Relaxed structures from a DFT study of Ge on Ir's site at the 1/2⟨110⟩ edge dislocation in Ir (Fm-3m)

They can include metastable forms and reference structures, such as a clean host or a free molecule. Learned potentials proposed many of the starting structures, and made any amorphous part.

The defect in the perfect supercell (GeIr287), relaxed in PBEsol with the first 48 atoms held:
288
Lattice="21.6691 0 0 10.8345 19.9043 0 0 0 9.383" pbc="T T T"
Ir 5.417 6.635 0
Ir 8.126 6.635 0
Ir 10.835 6.635 0
Ir 13.543 6.635 0
Ir 9.48 2.212 0.782
Ir 17.606 8.846 0.782
Ir 20.315 8.846 0.782
Ir 23.023 8.846 0.782
Ir 20.315 15.481 0.782
Ir 8.126 4.423 1.564
Ir 10.835 4.423 1.564
Ir 18.96 11.058 1.564
Ir 21.669 11.058 1.564
Ir 9.48 0 2.346
Ir 6.772 6.635 2.346
Ir 9.48 6.635 2.346
Ir 12.189 6.635 2.346
Ir 20.315 13.27 2.346
Ir 16.252 8.846 3.128
Ir 18.96 8.846 3.128
Ir 21.669 8.846 3.128
Ir 24.378 8.846 3.128
Ir 9.48 4.423 3.91
Ir 20.315 11.058 3.91
Ir 5.417 6.635 4.692
Ir 8.126 6.635 4.692
Ir 10.835 6.635 4.692
Ir 13.543 6.635 4.692
Ir 9.48 2.212 5.473
Ir 17.606 8.846 5.473
Ir 20.315 8.846 5.473
Ir 23.023 8.846 5.473
Ir 20.315 15.481 5.473
Ir 8.126 4.423 6.255
Ir 10.835 4.423 6.255
Ir 18.96 11.058 6.255
Ir 21.669 11.058 6.255
Ir 9.48 0 7.037
Ir 6.772 6.635 7.037
Ir 9.48 6.635 7.037
Ir 12.189 6.635 7.037
Ir 20.315 13.27 7.037
Ir 16.252 8.846 7.819
Ir 18.96 8.846 7.819
Ir 21.669 8.846 7.819
Ir 24.378 8.846 7.819
Ir 9.48 4.423 8.601
Ir 20.315 11.058 8.601
Ir 0.004 0.007 0.001
Ir 2.71 0 0.001
Ir 5.419 0.002 0
Ir 8.127 0 -0.001
Ir 10.834 -0.001 0
Ir 13.541 0.003 0.001
Ir 16.25 0 0.002
Ir 18.958 0.004 0
Ir 16.252 6.635 0.001
Ir 18.961 6.635 0
Ir 21.669 6.636 0.001
Ir 24.378 6.635 0.001
Ir 8.126 13.267 0.001
Ir 10.833 13.268 0.001
Ir 16.252 13.27 0
Ir 18.961 13.27 -0.001
Ir 21.669 13.27 0
Ir 24.377 13.269 0.001
Ir 27.088 13.27 -0.001
Ir 1.358 2.22 0.784
Ir 4.066 2.212 0.782
Ir 6.772 2.212 0.783
Ir 12.188 2.212 0.783
Ir 14.895 2.212 0.783
Ir 17.602 2.218 0.783
Ir 20.315 2.213 0.78
Ir 6.771 8.846 0.782
Ir 9.48 8.846 0.781
Ir 12.189 8.846 0.783
Ir 14.898 8.845 0.782
Ir 25.732 8.846 0.783
Ir 9.479 15.476 0.787
Ir 12.184 15.484 0.778
Ir 14.896 15.483 0.78
Ir 17.607 15.481 0.781
Ir 23.023 15.48 0.782
Ir 25.733 15.482 0.78
Ir 28.445 15.483 0.78
Ir 2.705 4.418 1.562
Ir 5.418 4.425 1.564
Ir 13.543 4.424 1.564
Ir 16.255 4.417 1.562
Ir 18.962 4.426 1.564
Ir 21.668 4.426 1.564
Ir 8.125 11.055 1.564
Ir 10.835 11.056 1.564
Ir 13.543 11.058 1.563
Ir 16.252 11.057 1.564
Ir 24.378 11.057 1.564
Ir 27.086 11.058 1.563
Ir 10.835 17.693 1.564
Ir 13.54 17.694 1.57
Ir 16.255 17.692 1.566
Ir 18.961 17.692 1.564
Ir 21.668 17.693 1.564
Ir 24.375 17.692 1.567
Ir 27.088 17.694 1.572
Ir 29.792 17.693 1.568
Ir 1.356 0.002 2.343
Ir 4.063 0 2.345
Ir 6.773 0 2.346
Ir 12.188 0 2.346
Ir 14.897 0.001 2.345
Ir 17.603 0.003 2.344
Ir 4.062 6.633 2.346
Ir 14.899 6.632 2.346
Ir 17.606 6.635 2.346
Ir 20.315 6.633 2.348
Ir 23.024 6.635 2.346
Ir 12.187 13.271 2.346
Ir 14.898 13.27 2.345
Ir 17.606 13.27 2.345
Ir 23.024 13.269 2.345
Ir 25.732 13.269 2.345
Ir 28.442 13.271 2.346
Ir 31.149 19.9 2.34
Ir 9.48 13.264 2.351
Ir 2.711 2.212 3.13
Ir 5.418 2.212 3.128
Ir 8.126 2.212 3.128
Ir 10.834 2.211 3.128
Ir 13.542 2.211 3.128
Ir 16.25 2.212 3.131
Ir 18.959 2.211 3.123
Ir 21.671 2.212 3.123
Ir 5.418 8.848 3.128
Ir 8.126 8.846 3.128
Ir 10.834 8.846 3.128
Ir 13.542 8.847 3.128
Ir 10.834 15.483 3.132
Ir 13.543 15.48 3.125
Ir 16.252 15.481 3.127
Ir 18.96 15.481 3.127
Ir 21.669 15.481 3.128
Ir 24.377 15.48 3.127
Ir 27.086 15.481 3.127
Ir 29.796 15.482 3.132
Ir 4.064 4.423 3.91
Ir 6.771 4.423 3.91
Ir 12.189 4.423 3.91
Ir 14.897 4.423 3.91
Ir 17.606 4.424 3.91
Ir 20.315 4.417 3.913
Ir 23.024 4.424 3.91
Ir 6.771 11.057 3.909
Ir 9.48 11.064 3.906
Ir 12.189 11.057 3.91
Ir 14.898 11.058 3.909
Ir 17.606 11.058 3.909
Ir 23.024 11.058 3.909
Ir 25.731 11.058 3.91
Ir 12.198 17.692 3.91
Ir 14.903 17.693 3.91
Ir 17.607 17.693 3.909
Ir 20.315 17.693 3.91
Ir 23.022 17.692 3.91
Ir 25.727 17.692 3.91
Ir 28.432 17.693 3.91
Ir 31.149 17.693 3.91
Ir -0.001 -0.001 4.687
Ir 2.709 0 4.693
Ir 5.418 0.001 4.692
Ir 8.126 0.001 4.692
Ir 10.835 0 4.692
Ir 13.543 0 4.692
Ir 16.252 0.001 4.694
Ir 16.253 6.633 4.692
Ir 18.961 6.635 4.691
Ir 21.669 6.635 4.691
Ir 24.377 6.633 4.691
Ir 8.124 13.269 4.696
Ir 10.836 13.27 4.697
Ir 13.545 13.27 4.689
Ir 16.253 13.27 4.691
Ir 18.961 13.27 4.691
Ir 21.669 13.27 4.691
Ir 24.377 13.269 4.691
Ir 27.084 13.269 4.689
Ir 29.796 19.902 4.688
Ir 1.353 2.21 5.473
Ir 4.063 2.212 5.474
Ir 6.771 2.212 5.474
Ir 12.189 2.212 5.474
Ir 14.897 2.211 5.474
Ir 17.608 2.21 5.474
Ir 20.315 2.217 5.468
Ir 6.771 8.846 5.474
Ir 9.48 8.848 5.471
Ir 12.189 8.846 5.474
Ir 14.896 8.849 5.473
Ir 25.733 8.848 5.474
Ir 9.481 15.485 5.479
Ir 12.192 15.478 5.476
Ir 14.898 15.48 5.474
Ir 17.607 15.481 5.474
Ir 23.022 15.481 5.474
Ir 25.732 15.481 5.475
Ir 28.438 15.479 5.476
Ir 13.541 17.691 6.248
Ir 27.09 17.691 6.25
Ir 2.709 4.423 6.256
Ir 5.417 4.424 6.255
Ir 13.543 4.423 6.256
Ir 16.252 4.423 6.256
Ir 18.959 4.425 6.255
Ir 21.67 4.426 6.256
Ir 8.127 11.055 6.255
Ir 10.833 11.055 6.255
Ir 13.54 11.064 6.257
Ir 16.252 11.057 6.255
Ir 24.377 11.057 6.255
Ir 27.09 11.063 6.257
Ir 10.838 17.693 6.251
Ir 16.255 17.693 6.252
Ir 18.962 17.692 6.255
Ir 21.669 17.693 6.256
Ir 24.375 17.693 6.253
Ir 29.794 17.692 6.256
Ir 4.062 -0.001 7.039
Ir 6.772 0.001 7.037
Ir 12.188 0 7.038
Ir 20.316 0.005 7.032
Ir 4.063 6.635 7.037
Ir 14.898 6.636 7.037
Ir 17.606 6.635 7.037
Ir 20.315 6.635 7.038
Ir 23.023 6.635 7.037
Ir 9.48 13.268 7.04
Ir 12.193 13.263 7.036
Ir 14.9 13.269 7.037
Ir 17.607 13.27 7.037
Ir 23.023 13.27 7.037
Ir 25.729 13.269 7.037
Ir 28.437 13.261 7.036
Ir 12.184 19.902 7.04
Ir 25.733 19.902 7.04
Ir 28.445 19.901 7.041
Ir 2.707 2.211 7.82
Ir 5.418 2.212 7.819
Ir 8.126 2.212 7.819
Ir 10.834 2.211 7.82
Ir 13.543 2.212 7.819
Ir 16.253 2.21 7.821
Ir 18.962 2.213 7.819
Ir 21.669 2.214 7.819
Ir 5.417 8.846 7.819
Ir 8.126 8.845 7.819
Ir 10.834 8.846 7.819
Ir 13.543 8.846 7.819
Ir 10.837 15.477 7.819
Ir 13.545 15.481 7.818
Ir 16.254 15.478 7.818
Ir 18.961 15.482 7.82
Ir 21.668 15.482 7.82
Ir 24.376 15.479 7.819
Ir 27.085 15.481 7.818
Ir 29.791 15.475 7.818
Ir 4.064 4.423 8.601
Ir 6.772 4.423 8.601
Ir 12.189 4.423 8.601
Ir 14.898 4.423 8.601
Ir 17.606 4.426 8.6
Ir 20.315 4.421 8.601
Ir 23.024 4.426 8.6
Ir 6.771 11.055 8.602
Ir 9.48 11.06 8.601
Ir 12.189 11.055 8.602
Ir 14.897 11.058 8.602
Ir 17.606 11.058 8.601
Ir 23.023 11.058 8.601
Ir 25.731 11.058 8.602
Ir 12.198 17.693 8.6
Ir 14.904 17.693 8.599
Ir 17.596 17.693 8.601
Ir 20.315 17.693 8.601
Ir 23.033 17.693 8.602
Ir 25.726 17.692 8.603
Ir 28.431 17.692 8.602
Ge 31.15 17.692 8.601
Ir 13.542 13.271 9.382
